Relaxed crystal structures

TbO(OH) (P21/m), relaxed in r2SCAN:
{"group": "P2_1/m", "cell": {"a": 4.312, "b": 3.659, "c": 6, "beta": 108.93}, "sites": [["Tb", "2e", 0.1673, 0.25, 0.3107], ["O", "2e", 0.735, 0.25, 0.4513], ["O", "2e", 0.7483, 0.25, 0.939], ["H", "2e", 0.5196, 0.25, 0.9247]]}

RhO(OH) (R3m), relaxed in r2SCAN:
{"group": "R3m", "cell": {"a": 3.12, "c": 13.212}, "sites": [["Rh", "3a", 0, 0, 0], ["O", "3a", 0, 0, 0.4079], ["O", "3a", 0, 0, 0.5941], ["H", "3a", 0, 0, 0.4884]]}

IrO(OH) (Pmn21), relaxed in r2SCAN:
{"group": "Pmn2_1", "cell": {"a": 3.191, "b": 4.24, "c": 4.985}, "sites": [["Ir", "2a", 0, 0.2461, 0], ["O", "2a", 0, 0.4845, 0.3636], ["O", "2a", 0, 0.0164, 0.6359], ["H", "2a", 0, 0.2707, 0.4913]]}

RhO(OH) (P212121), relaxed in r2SCAN:
{"group": "P2_12_12_1", "cell": {"a": 6.195, "b": 4.281, "c": 4.933}, "sites": [["Rh", "4a", 0.125, 0.2489, 0.9988], ["O", "4a", 0.125, 0.4808, 0.363], ["O", "4a", 0.125, 0.0187, 0.6369], ["H", "4a", 0.1251, 0.26, 0.4951]]}

RhO(OH) (Pmn21), relaxed in PBE:
{"group": "Pmn2_1", "cell": {"a": 3.121, "b": 9.947, "c": 4.345}, "sites": [["Rh", "2a", 0, 0.8724, 0.002], ["Rh", "2a", 0, 0.3768, 0.9933], ["O", "2a", 0, 0.0558, 0.232], ["O", "2a", 0, 0.1947, 0.765], ["O", "2a", 0, 0.5564, 0.229], ["O", "2a", 0, 0.6929, 0.7648], ["H", "2a", 0, 0.1183, 0.0276], ["H", "2a", 0, 0.6296, 0.9728]]}

H2SO4 (C2/c), relaxed in r2SCAN:
{"group": "C2/c", "cell": {"a": 8.16, "b": 4.704, "c": 8.66, "beta": 110.67}, "sites": [["S", "4e", 0, 0.0722, 0.25], ["O", "8f", 0.9903, 0.2717, 0.3884], ["O", "8f", 0.159, 0.9156, 0.3199], ["H", "8f", 0.8701, 0.3493, 0.3626]]}

RhO(OH) (Fdd2), relaxed in r2SCAN:
{"group": "Fdd2", "cell": {"a": 9.868, "b": 8.591, "c": 6.198}, "sites": [["Rh", "8a", 0, 0, 0.003], ["Rh", "8a", 0, 0, 0.4977], ["O", "16b", 0.1807, 0.1159, 0.0009], ["O", "16b", 0.3188, 0.8833, -0.0001], ["H", "16b", 0.2444, 0.0117, 0.0005]]}
